Relaxed structures from a DFT study of Al(OEt)3 adsorbed on bare Cu(111)

They can include metastable forms and reference structures, such as a clean host or a free molecule. Learned potentials proposed many of the starting structures, and made any amorphous part.

A slab (AlC6Cu108H15O3), relaxed in r2SCAN+rVV10 with the first 54 atoms held:
133
Lattice="13.0813 0 0 -6.5407 11.3288 0 0 0 30" pbc="T T F"
Cu 2.907 0 5
Cu 7.267 0 5
Cu 11.628 0 5
Cu 0.727 1.259 5
Cu 5.087 1.259 5
Cu 9.448 1.259 5
Cu -1.454 2.518 5
Cu 2.907 2.518 5
Cu 7.267 2.518 5
Cu 0.727 3.776 5
Cu 5.087 3.776 5
Cu 9.448 3.776 5
Cu -1.454 5.035 5
Cu 2.907 5.035 5
Cu 7.267 5.035 5
Cu -3.634 6.294 5
Cu 0.727 6.294 5
Cu 5.087 6.294 5
Cu -1.454 7.553 5
Cu 2.907 7.553 5
Cu 7.267 7.553 5
Cu -3.634 8.811 5
Cu 0.727 8.811 5
Cu 5.087 8.811 5
Cu -5.814 10.07 5
Cu -1.454 10.07 5
Cu 2.907 10.07 5
Cu 1.454 0 7.056
Cu 5.814 0 7.056
Cu 10.174 0 7.056
Cu -0.727 1.259 7.056
Cu 3.634 1.259 7.056
Cu 7.994 1.259 7.056
Cu 1.454 2.518 7.056
Cu 5.814 2.518 7.056
Cu 10.174 2.518 7.056
Cu -0.727 3.776 7.056
Cu 3.634 3.776 7.056
Cu 7.994 3.776 7.056
Cu -2.907 5.035 7.056
Cu 1.454 5.035 7.056
Cu 5.814 5.035 7.056
Cu -0.727 6.294 7.056
Cu 3.634 6.294 7.056
Cu 7.994 6.294 7.056
Cu -2.907 7.553 7.056
Cu 1.454 7.553 7.056
Cu 5.814 7.553 7.056
Cu -5.087 8.811 7.056
Cu -0.727 8.811 7.056
Cu 3.634 8.811 7.056
Cu -2.907 10.07 7.056
Cu 1.454 10.07 7.056
Cu 5.814 10.07 7.056
Cu 2.172 1.247 9.098
Cu 6.531 1.242 9.104
Cu 10.887 1.252 9.1
Cu -0.013 2.508 9.105
Cu 4.354 2.503 9.098
Cu 8.703 2.491 9.065
Cu 2.179 3.765 9.089
Cu 6.539 3.757 9.098
Cu 10.902 3.772 9.103
Cu -0.023 5.023 9.123
Cu 4.358 5.02 9.096
Cu 8.715 5.046 9.095
Cu 2.178 6.279 9.094
Cu 6.536 6.279 9.102
Cu -0.008 7.537 9.096
Cu 4.354 7.54 9.098
Cu 8.722 7.529 9.126
Cu -2.189 8.795 9.096
Cu 2.173 8.795 9.099
Cu 6.531 8.805 9.09
Cu -4.372 10.062 9.093
Cu -0.01 10.055 9.096
Cu 4.351 10.059 9.097
Cu -2.19 11.315 9.098
Cu 2.17 11.311 9.101
Cu 6.53 11.32 9.095
Cu -2.196 6.262 9.169
Cu 9.387 3.728 11.042
Cu 0.717 1.238 11.137
Cu 5.074 1.238 11.14
Cu 9.43 1.235 11.136
Cu 2.907 2.494 11.14
Cu 11.609 2.476 11.14
Cu 0.761 3.74 11.115
Cu 5.073 3.754 11.14
Cu 2.907 5.019 11.136
Cu 7.237 4.999 11.135
Cu 0.742 6.291 11.121
Cu 5.073 6.274 11.136
Cu 2.904 7.537 11.141
Cu -1.444 7.566 11.128
Cu 7.22 7.558 11.114
Cu -3.643 8.826 11.117
Cu 0.726 8.802 11.139
Cu 5.066 8.8 11.138
Cu -1.462 10.062 11.14
Cu 2.894 10.052 11.138
Cu 7.252 10.062 11.132
Cu -3.647 11.318 11.141
Cu 0.714 11.306 11.142
Cu 5.075 11.307 11.138
Cu 7.246 2.486 11.155
Cu -1.422 4.998 11.238
Cu 9.404 6.299 11.255
O -1.552 4.479 13.23
Al 9.767 4.563 13.323
O 9.378 6.291 13.352
H 0.034 6.642 13.642
H 8.074 7.851 13.621
H 7.682 2.301 13.68
H 9.961 1.287 13.819
H 0.376 4.18 13.851
H 7.38 6.252 13.933
C 8.28 6.868 14.067
C -0.541 4.651 14.229
O 8.948 3.695 14.533
C -0.301 6.109 14.54
C 8.309 2.445 14.582
H 8.777 0.341 14.732
C 9.296 1.302 14.691
H -1.215 6.59 14.894
H -0.853 4.102 15.124
H 0.473 6.215 15.303
H 7.625 2.443 15.438
C 8.62 7.007 15.533
H 9.914 1.409 15.585
H -3.583 7.642 15.664
H 8.819 6.026 15.97
H 7.784 7.46 16.071

A slab (AlC6Cu108H15O3), relaxed in r2SCAN+rVV10 with the first 54 atoms held:
133
Lattice="13.0813 0 0 -6.5407 11.3288 0 0 0 30" pbc="T T F"
Cu 2.907 0 5
Cu 7.267 0 5
Cu 11.628 0 5
Cu 0.727 1.259 5
Cu 5.087 1.259 5
Cu 9.448 1.259 5
Cu -1.454 2.518 5
Cu 2.907 2.518 5
Cu 7.267 2.518 5
Cu 0.727 3.776 5
Cu 5.087 3.776 5
Cu 9.448 3.776 5
Cu -1.454 5.035 5
Cu 2.907 5.035 5
Cu 7.267 5.035 5
Cu -3.634 6.294 5
Cu 0.727 6.294 5
Cu 5.087 6.294 5
Cu -1.454 7.553 5
Cu 2.907 7.553 5
Cu 7.267 7.553 5
Cu -3.634 8.811 5
Cu 0.727 8.811 5
Cu 5.087 8.811 5
Cu -5.814 10.07 5
Cu -1.454 10.07 5
Cu 2.907 10.07 5
Cu 1.454 0 7.056
Cu 5.814 0 7.056
Cu 10.174 0 7.056
Cu -0.727 1.259 7.056
Cu 3.634 1.259 7.056
Cu 7.994 1.259 7.056
Cu 1.454 2.518 7.056
Cu 5.814 2.518 7.056
Cu 10.174 2.518 7.056
Cu -0.727 3.776 7.056
Cu 3.634 3.776 7.056
Cu 7.994 3.776 7.056
Cu -2.907 5.035 7.056
Cu 1.454 5.035 7.056
Cu 5.814 5.035 7.056
Cu -0.727 6.294 7.056
Cu 3.634 6.294 7.056
Cu 7.994 6.294 7.056
Cu -2.907 7.553 7.056
Cu 1.454 7.553 7.056
Cu 5.814 7.553 7.056
Cu -5.087 8.811 7.056
Cu -0.727 8.811 7.056
Cu 3.634 8.811 7.056
Cu -2.907 10.07 7.056
Cu 1.454 10.07 7.056
Cu 5.814 10.07 7.056
Cu 2.173 1.246 9.092
Cu 6.539 1.246 9.104
Cu 10.915 1.246 9.14
Cu -0.026 2.505 9.134
Cu 4.356 2.503 9.098
Cu 8.707 2.513 9.07
Cu 10.897 3.748 9.127
Cu 2.175 3.759 9.094
Cu 6.533 3.764 9.101
Cu -0.007 5.022 9.095
Cu 4.351 5.02 9.097
Cu 8.714 5.023 9.097
Cu -2.191 6.284 9.091
Cu 2.171 6.276 9.096
Cu 6.533 6.28 9.098
Cu -0.006 7.539 9.098
Cu 4.349 7.537 9.094
Cu 8.714 7.543 9.097
Cu -2.186 8.799 9.098
Cu 2.174 8.797 9.102
Cu 6.532 8.799 9.096
Cu -4.36 10.059 9.09
Cu -0.007 10.056 9.104
Cu 4.353 10.065 9.116
Cu -2.184 11.317 9.098
Cu 2.168 11.308 9.072
Cu 6.519 11.314 9.125
Cu 0.752 1.239 11.124
Cu 5.074 1.24 11.139
Cu 9.386 1.243 11.058
Cu 2.905 2.502 11.137
Cu 7.245 2.503 11.145
Cu 0.739 3.778 11.123
Cu 5.075 3.756 11.137
Cu 9.404 3.761 11.126
Cu 2.901 5.019 11.141
Cu 7.25 5.019 11.142
Cu -1.458 5.054 11.114
Cu 0.722 6.283 11.14
Cu 5.075 6.263 11.136
Cu 9.437 6.275 11.133
Cu -1.463 7.543 11.137
Cu 2.894 7.532 11.134
Cu 7.266 7.524 11.136
Cu -3.635 8.787 11.141
Cu 0.71 8.79 11.145
Cu 5.084 8.751 11.118
Cu -5.788 10.03 11.113
Cu -1.464 10.052 11.14
Cu 2.863 10.053 11.132
Cu -3.633 11.306 11.139
Cu 0.704 11.311 11.151
Cu 5.095 11.264 11.216
Cu -1.461 2.534 11.269
O 4.811 11.067 13.246
Al 10.352 1.191 13.323
O 11.504 2.531 13.358
H 5.641 8.55 13.641
H 7.286 0.875 13.734
H -0.986 4.464 13.693
H 6.784 10.773 13.78
H 10.369 4.168 13.953
H 1.976 10.045 14.001
C -1.709 3.746 14.103
C 5.781 10.624 14.203
O 9.146 1.312 14.518
C 5.548 9.171 14.541
C 7.893 0.684 14.639
C 1.477 10.517 14.855
H 4.549 9.024 14.954
H 0.491 10.057 14.961
H 5.706 11.248 15.102
H 6.288 8.82 15.265
H 7.36 1.148 15.476
C -1.444 3.494 15.569
H -0.443 3.083 15.709
H 2.061 10.306 15.753
H 10.903 2.794 15.972
H -1.515 4.428 16.13

A slab (AlC6Cu108H15O3), relaxed in r2SCAN+rVV10 with the first 54 atoms held:
133
Lattice="13.0813 0 0 -6.5407 11.3288 0 0 0 30" pbc="T T F"
Cu 2.907 0 5
Cu 7.267 0 5
Cu 11.628 0 5
Cu 0.727 1.259 5
Cu 5.087 1.259 5
Cu 9.448 1.259 5
Cu -1.454 2.518 5
Cu 2.907 2.518 5
Cu 7.267 2.518 5
Cu 0.727 3.776 5
Cu 5.087 3.776 5
Cu 9.448 3.776 5
Cu -1.454 5.035 5
Cu 2.907 5.035 5
Cu 7.267 5.035 5
Cu -3.634 6.294 5
Cu 0.727 6.294 5
Cu 5.087 6.294 5
Cu -1.454 7.553 5
Cu 2.907 7.553 5
Cu 7.267 7.553 5
Cu -3.634 8.811 5
Cu 0.727 8.811 5
Cu 5.087 8.811 5
Cu -5.814 10.07 5
Cu -1.454 10.07 5
Cu 2.907 10.07 5
Cu 1.454 0 7.056
Cu 5.814 0 7.056
Cu 10.174 0 7.056
Cu -0.727 1.259 7.056
Cu 3.634 1.259 7.056
Cu 7.994 1.259 7.056
Cu 1.454 2.518 7.056
Cu 5.814 2.518 7.056
Cu 10.174 2.518 7.056
Cu -0.727 3.776 7.056
Cu 3.634 3.776 7.056
Cu 7.994 3.776 7.056
Cu -2.907 5.035 7.056
Cu 1.454 5.035 7.056
Cu 5.814 5.035 7.056
Cu -0.727 6.294 7.056
Cu 3.634 6.294 7.056
Cu 7.994 6.294 7.056
Cu -2.907 7.553 7.056
Cu 1.454 7.553 7.056
Cu 5.814 7.553 7.056
Cu -5.087 8.811 7.056
Cu -0.727 8.811 7.056
Cu 3.634 8.811 7.056
Cu -2.907 10.07 7.056
Cu 1.454 10.07 7.056
Cu 5.814 10.07 7.056
Cu 8.717 0 9.126
Cu 2.175 1.246 9.103
Cu 6.537 1.245 9.096
Cu 10.873 1.238 9.096
Cu 0.007 2.504 9.068
Cu 4.355 2.505 9.097
Cu 2.176 3.762 9.102
Cu 6.534 3.762 9.092
Cu 10.88 3.77 9.103
Cu -0.008 5.014 9.1
Cu 4.354 5.024 9.1
Cu 8.719 5.009 9.125
Cu -2.189 6.275 9.108
Cu 2.171 6.278 9.097
Cu 6.531 6.286 9.092
Cu -0.009 7.533 9.094
Cu 4.352 7.54 9.098
Cu 8.709 7.541 9.093
Cu -2.189 8.795 9.097
Cu 2.168 8.793 9.088
Cu 6.532 8.804 9.096
Cu -4.369 10.059 9.097
Cu -0.009 10.05 9.093
Cu 4.354 10.06 9.1
Cu -2.186 11.314 9.098
Cu 6.535 11.325 9.099
Cu 8.731 2.507 9.166
Cu 5.062 1.236 11.138
Cu -1.42 2.485 11.05
Cu 2.9 2.499 11.14
Cu 7.215 2.505 11.124
Cu 0.724 3.754 11.142
Cu 5.064 3.762 11.142
Cu -1.435 5.022 11.141
Cu 2.895 5.014 11.137
Cu 7.225 5.028 11.115
Cu 0.721 6.274 11.141
Cu 5.069 6.28 11.142
Cu 9.431 6.317 11.125
Cu -1.461 7.538 11.137
Cu 2.894 7.521 11.136
Cu 7.247 7.541 11.132
Cu -3.646 8.804 11.136
Cu 0.711 8.782 11.13
Cu 5.079 8.79 11.138
Cu -1.473 10.045 11.137
Cu 2.897 10.005 11.112
Cu 7.26 10.051 11.139
Cu -3.644 11.309 11.138
Cu 0.685 11.293 11.119
Cu 5.097 11.306 11.128
Cu 0.73 1.242 11.15
Cu 9.423 1.2 11.247
Cu 9.44 3.806 11.242
O 9.451 1.187 13.332
Al 10.721 2.419 13.32
O 9.816 3.937 13.28
H 0.649 1.859 13.632
H 8.841 6.417 13.587
H 3.154 10.473 13.564
H 0.711 11.018 13.597
H 7.844 4.14 13.867
H 5.998 11.01 13.918
C 9.314 0.012 14.128
C 8.849 4.367 14.247
O -1.176 2.246 14.525
C 9.005 5.845 14.51
C 1.326 11.131 14.499
C 0.09 1.642 14.565
C 0.001 0.14 14.752
H -5.541 11.023 14.783
H -3.073 6.069 14.875
H 9.94 0.116 15.021
H 7.482 0.653 15.064
H 1.209 10.223 15.096
H 8.991 3.796 15.172
H 8.272 6.186 15.245
H 0.664 2.095 15.38
H 6.019 11.224 15.679

The free adsorbate (AlC6H15O3), relaxed in r2SCAN+rVV10:
25
AlC6H15O3
Al 0.54 0.606 -0.433
C -2.329 -2.149 0.421
C -0.856 -1.907 0.168
O -0.636 -0.548 -0.12
H -2.673 -1.552 1.266
H -2.916 -1.871 -0.456
H -2.512 -3.202 0.642
H -0.516 -2.527 -0.672
H -0.272 -2.208 1.046
C 2.731 -1.866 0.254
C 3.227 -0.528 -0.258
O 2.199 0.404 -0.455
H 2.216 -1.747 1.21
H 3.566 -2.554 0.402
H 2.038 -2.322 -0.456
H 3.759 -0.667 -1.206
H 3.945 -0.102 0.452
C -1.612 3.55 0.37
C -1.335 2.653 -0.819
O -0.012 2.157 -0.774
H -2.617 3.973 0.308
H -0.891 4.368 0.403
H -1.534 2.987 1.302
H -2.061 1.83 -0.843
H -1.452 3.22 -1.749

A slab (AlC6Cu108H15O3), relaxed in rev-vdW-DF2 with the first 54 atoms held:
133
Lattice="13.2553 0 0 -6.6277 11.4794 0 0 0 30.399" pbc="T T F"
Cu 2.946 0 5.066
Cu 7.364 0 5.066
Cu 11.783 0 5.066
Cu 0.737 1.276 5.066
Cu 5.155 1.276 5.066
Cu 9.574 1.276 5.066
Cu -1.473 2.551 5.066
Cu 2.946 2.551 5.066
Cu 7.364 2.551 5.066
Cu 0.737 3.826 5.066
Cu 5.155 3.826 5.066
Cu 9.574 3.826 5.066
Cu -1.473 5.102 5.066
Cu 2.946 5.102 5.066
Cu 7.364 5.102 5.066
Cu -3.682 6.378 5.066
Cu 0.737 6.378 5.066
Cu 5.155 6.378 5.066
Cu -1.473 7.654 5.066
Cu 2.946 7.654 5.066
Cu 7.364 7.654 5.066
Cu -3.682 8.928 5.066
Cu 0.737 8.928 5.066
Cu 5.155 8.928 5.066
Cu -5.891 10.204 5.066
Cu -1.473 10.204 5.066
Cu 2.946 10.204 5.066
Cu 1.473 0 7.15
Cu 5.891 0 7.15
Cu 10.309 0 7.15
Cu -0.737 1.276 7.15
Cu 3.682 1.276 7.15
Cu 8.1 1.276 7.15
Cu 1.473 2.551 7.15
Cu 5.891 2.551 7.15
Cu 10.309 2.551 7.15
Cu -0.737 3.826 7.15
Cu 3.682 3.826 7.15
Cu 8.1 3.826 7.15
Cu -2.946 5.102 7.15
Cu 1.473 5.102 7.15
Cu 5.891 5.102 7.15
Cu -0.737 6.378 7.15
Cu 3.682 6.378 7.15
Cu 8.1 6.378 7.15
Cu -2.946 7.654 7.15
Cu 1.473 7.654 7.15
Cu 5.891 7.654 7.15
Cu -5.155 8.928 7.15
Cu -0.737 8.928 7.15
Cu 3.682 8.928 7.15
Cu -2.946 10.204 7.15
Cu 1.473 10.204 7.15
Cu 5.891 10.204 7.15
Cu 2.202 1.259 9.22
Cu 6.621 1.257 9.213
Cu 11.016 1.252 9.22
Cu 0.001 2.533 9.19
Cu 4.41 2.534 9.217
Cu 2.201 3.808 9.221
Cu 6.619 3.808 9.21
Cu 11.022 3.815 9.226
Cu -0.01 5.077 9.218
Cu 4.409 5.086 9.219
Cu 8.832 5.071 9.242
Cu -2.22 6.354 9.225
Cu 2.198 6.357 9.217
Cu 6.615 6.366 9.21
Cu -0.012 7.629 9.215
Cu 4.407 7.637 9.218
Cu 8.823 7.638 9.21
Cu -2.221 8.908 9.216
Cu 2.194 8.906 9.206
Cu 6.616 8.916 9.216
Cu -4.429 10.188 9.216
Cu -0.011 10.18 9.211
Cu 4.409 10.189 9.217
Cu -2.218 11.46 9.217
Cu 2.205 11.478 9.246
Cu 6.619 11.47 9.214
Cu 8.846 2.535 9.289
Cu -1.446 2.515 11.214
Cu 5.126 1.245 11.289
Cu 0.734 1.25 11.291
Cu 2.933 2.524 11.29
Cu 7.307 2.529 11.271
Cu 0.729 3.797 11.293
Cu 5.127 3.804 11.292
Cu -1.458 5.081 11.288
Cu 2.929 5.074 11.288
Cu 7.315 5.089 11.261
Cu 0.727 6.351 11.291
Cu 5.132 6.357 11.291
Cu 9.552 6.394 11.267
Cu -1.485 7.63 11.288
Cu 2.928 7.614 11.286
Cu 7.34 7.634 11.283
Cu -3.7 8.913 11.287
Cu 0.717 8.893 11.281
Cu 5.142 8.9 11.289
Cu 2.932 10.132 11.256
Cu -1.496 10.172 11.288
Cu 7.352 10.178 11.289
Cu 0.691 11.437 11.265
Cu 5.163 11.448 11.273
Cu -3.697 11.453 11.287
Cu 9.543 1.207 11.404
Cu 9.555 3.851 11.389
O 9.646 1.204 13.516
Al 10.871 2.492 13.51
O 9.911 3.987 13.456
H 3.248 10.63 13.767
H 0.678 2.087 13.874
H 9.025 6.492 13.887
H 0.8 11.207 13.88
H 7.923 4.232 14.008
H 6.266 11.309 14.221
C 9.522 0.035 14.337
C 8.932 4.4 14.429
O -1.192 2.386 14.73
C 0.116 1.864 14.81
C 9.134 5.858 14.784
C 1.453 11.325 14.763
C 0.124 0.363 15.056
H -5.47 11.469 15.138
H 10.185 0.145 15.213
H -3.117 6.022 15.2
H 7.724 0.712 15.339
H 9.026 3.765 15.328
H 1.351 10.42 15.381
H 8.384 6.183 15.521
H 0.645 2.388 15.626
H 12.843 0.117 15.984

A slab (AlC6Cu108H15O3), relaxed in vdW-DF2 with the first 54 atoms held:
133
Lattice="13.7917 0 0 -6.8958 11.9439 0 0 0 31.629" pbc="T T F"
Cu 3.065 0 5.271
Cu 7.662 0 5.271
Cu 12.259 0 5.271
Cu 0.766 1.327 5.271
Cu 5.363 1.327 5.271
Cu 9.961 1.327 5.271
Cu -1.533 2.655 5.271
Cu 3.065 2.655 5.271
Cu 7.662 2.655 5.271
Cu 0.767 3.981 5.271
Cu 5.363 3.981 5.271
Cu 9.961 3.981 5.271
Cu -1.533 5.308 5.271
Cu 3.065 5.308 5.271
Cu 7.662 5.308 5.271
Cu -3.831 6.636 5.271
Cu 0.766 6.636 5.271
Cu 5.363 6.636 5.271
Cu -1.533 7.963 5.271
Cu 3.065 7.963 5.271
Cu 7.662 7.963 5.271
Cu -3.831 9.289 5.271
Cu 0.767 9.289 5.271
Cu 5.363 9.289 5.271
Cu -6.13 10.617 5.271
Cu -1.533 10.617 5.271
Cu 3.065 10.617 5.271
Cu 1.533 0 7.439
Cu 6.13 0 7.439
Cu 10.726 0 7.439
Cu -0.766 1.327 7.439
Cu 3.831 1.327 7.439
Cu 8.428 1.327 7.439
Cu 1.533 2.655 7.439
Cu 6.13 2.655 7.439
Cu 10.726 2.655 7.439
Cu -0.766 3.981 7.439
Cu 3.831 3.981 7.439
Cu 8.428 3.981 7.439
Cu -3.065 5.308 7.439
Cu 1.533 5.308 7.439
Cu 6.13 5.308 7.439
Cu -0.767 6.636 7.439
Cu 3.831 6.636 7.439
Cu 8.428 6.636 7.439
Cu -3.065 7.963 7.439
Cu 1.533 7.963 7.439
Cu 6.13 7.963 7.439
Cu -5.363 9.289 7.439
Cu -0.767 9.289 7.439
Cu 3.831 9.289 7.439
Cu -3.065 10.617 7.439
Cu 1.533 10.617 7.439
Cu 6.13 10.617 7.439
Cu 2.287 1.301 9.587
Cu 6.884 1.297 9.579
Cu 11.46 1.3 9.606
Cu -0.013 2.627 9.565
Cu 4.585 2.627 9.587
Cu 2.284 3.951 9.59
Cu 6.883 3.954 9.578
Cu 11.462 3.952 9.61
Cu -0.014 5.271 9.584
Cu 4.582 5.28 9.589
Cu 9.185 5.26 9.617
Cu -2.315 6.601 9.59
Cu 2.283 6.603 9.586
Cu 6.877 6.615 9.577
Cu -0.018 7.929 9.586
Cu 4.579 7.936 9.587
Cu 9.172 7.942 9.574
Cu -2.316 9.259 9.586
Cu 2.274 9.254 9.571
Cu 6.878 9.266 9.585
Cu -4.613 10.592 9.586
Cu -0.017 10.58 9.578
Cu 4.58 10.591 9.582
Cu -2.312 11.915 9.588
Cu 2.292 11.938 9.623
Cu 6.884 11.925 9.576
Cu 9.203 2.625 9.68
Cu 0.762 1.282 11.74
Cu -1.503 2.608 11.729
Cu 7.583 2.615 11.724
Cu -1.514 5.285 11.729
Cu 7.592 5.289 11.721
Cu 9.929 6.659 11.709
Cu -1.552 7.928 11.749
Cu 3.038 7.903 11.748
Cu 7.628 7.929 11.748
Cu 0.736 9.239 11.746
Cu 5.343 9.241 11.749
Cu -3.858 9.264 11.749
Cu 3.04 10.509 11.705
Cu 0.702 11.88 11.721
Cu 5.38 11.878 11.71
Cu 5.324 1.281 11.752
Cu 3.044 2.61 11.751
Cu 0.758 3.937 11.752
Cu 5.324 3.944 11.754
Cu 9.911 4.016 11.848
Cu 3.041 5.263 11.75
Cu 0.752 6.595 11.753
Cu 5.328 6.6 11.752
Cu -1.565 10.569 11.752
Cu 7.647 10.572 11.75
Cu -3.854 11.903 11.751
Cu 9.912 1.209 11.874
O 10.31 4.092 13.984
O 10.212 1.24 14.052
Al 11.315 2.632 14.112
H 3.354 11.141 14.445
H 8.465 4.84 14.576
H 7.874 0.001 14.651
H 0.664 2.424 14.675
H -3.645 6.702 14.724
H 13.488 0.107 14.869
C 10.016 0.129 14.974
C 9.452 4.67 15.018
O -1.292 2.644 15.353
C 8.575 0.109 15.483
C 0.043 2.151 15.54
C 10.05 5.977 15.537
C 0.082 0.633 15.749
H 10.723 0.232 15.802
H 9.333 3.946 15.832
H 1.11 0.299 15.917
H 8.34 1.035 16.013
H -2.753 5.802 15.965
H 1.533 11.212 16.166
H 9.404 6.408 16.307
H 0.46 2.662 16.413
H 13.271 0.347 16.614

The free adsorbate (AlC6H15O3), relaxed in rev-vdW-DF2:
25
AlC6H15O3
Al -0.068 0.502 0.469
C -2.989 -0.26 -1.183
C -2.892 0.273 0.237
O -1.636 -0.029 0.83
H -2.238 0.221 -1.828
H -2.822 -1.347 -1.197
H -3.984 -0.058 -1.608
H -3.672 -0.185 0.869
H -3.065 1.365 0.241
C 1 -2.495 1.773
C 1.344 -1.121 2.327
O 1.255 -0.111 1.33
H -0.044 -2.52 1.426
H 1.122 -3.268 2.547
H 1.659 -2.744 0.928
H 2.379 -1.114 2.709
H 0.679 -0.881 3.176
C 2.193 1.219 -2.02
C 1.363 2.245 -1.264
O 0.176 1.675 -0.729
H 3.082 1.689 -2.465
H 1.6 0.765 -2.827
H 2.532 0.422 -1.341
H 1.968 2.697 -0.458
H 1.059 3.06 -1.942

The free adsorbate (AlC6H15O3), relaxed in vdW-DF2:
25
AlC6H15O3
Al -0.073 0.534 0.497
C -3.184 -0.425 -1.107
C -2.922 0.445 0.124
O -1.688 0.072 0.776
H -2.403 -0.276 -1.858
H -3.204 -1.481 -0.831
H -4.145 -0.167 -1.559
H -3.723 0.315 0.857
H -2.895 1.503 -0.16
C 1.257 -2.578 1.82
C 1.173 -1.181 2.439
O 1.181 -0.156 1.42
H 0.379 -2.777 1.201
H 1.301 -3.34 2.604
H 2.15 -2.668 1.199
H 2.038 -0.999 3.083
H 0.271 -1.094 3.055
C 2.152 1.353 -2.253
C 1.544 2.238 -1.161
O 0.288 1.701 -0.691
H 3.075 1.799 -2.634
H 1.454 1.239 -3.084
H 2.39 0.363 -1.857
H 2.246 2.342 -0.326
H 1.339 3.237 -1.554
